Relaxed point defects in ZnSe (F-43m)

Each is one defect in a periodic cell, named by the atoms that it adds and removes. Nearby atoms may have rearranged, and its site needn't be the most stable one. Unless it was free, the lattice is the bulk crystal's, which may come from another functional.

One Se vacancy (Se31Zn32), relaxed in r2SCAN:
63
Lattice="0 11.3325 0 -11.3325 0 0 -11.3325 11.3325 11.3325" pbc="T T T"
Zn -5.637 0.024 0.024
Zn -0.052 5.671 0.039
Zn -2.801 8.546 0.015
Zn -11.166 0.516 0.516
Se -4.219 1.417 1.417
Se -12.717 4.186 1.424
Se -7.085 4.26 1.435
Se -9.928 7.083 1.417
Se -4.225 7.083 1.417
Se -7.085 9.905 1.398
Se -12.717 9.98 1.409
Zn -11.166 2.317 2.317
Zn -5.637 2.809 2.809
Zn -14.134 5.619 2.818
Zn -11.385 8.494 2.794
Zn -5.666 8.461 2.84
Zn -8.579 5.631 2.869
Zn -14.161 11.293 2.873
Zn -8.311 11.097 3.068
Se -10.005 4.085 4.085
Se -4.261 4.243 4.243
Se -12.752 7.066 4.246
Se -7.12 7.062 4.245
Se -12.717 12.756 4.186
Se -9.969 9.891 4.275
Se -4.279 9.894 4.271
Se -7.085 12.768 4.26
Zn -11.31 5.58 5.58
Zn -14.134 14.151 5.619
Zn -8.579 14.201 5.631
Zn -5.68 5.661 5.661
Zn -14.159 8.488 5.678
Zn -8.52 8.469 5.696
Zn -16.998 11.326 5.705
Zn -11.385 11.372 5.671
Se -15.601 7.083 7.083
Se -9.972 7.083 7.083
Se -12.752 9.919 7.1
Se -7.12 9.92 7.103
Se -15.558 12.749 7.083
Se -9.928 12.749 7.083
Se -12.752 15.579 7.066
Se -7.12 15.578 7.062
Zn -17.013 8.505 8.505
Zn -14.134 11.347 8.546
Zn -8.579 11.297 8.535
Zn -11.385 14.126 8.494
Zn -16.998 14.172 8.461
Zn -14.159 17.01 8.488
Zn -8.52 17.029 8.469
Zn -11.31 8.586 8.586
Se -15.594 9.923 9.923
Se -18.418 12.73 9.905
Se -15.612 15.604 9.894
Se -9.969 15.607 9.891
Se -18.452 18.436 9.92
Se -12.752 18.432 9.919
Se -12.717 12.742 9.98
Se -21.338 10.081 10.081
Zn -19.643 14.401 11.097
Zn -14.161 14.205 11.293
Zn -16.998 17.037 11.326
Zn -19.911 19.867 11.297
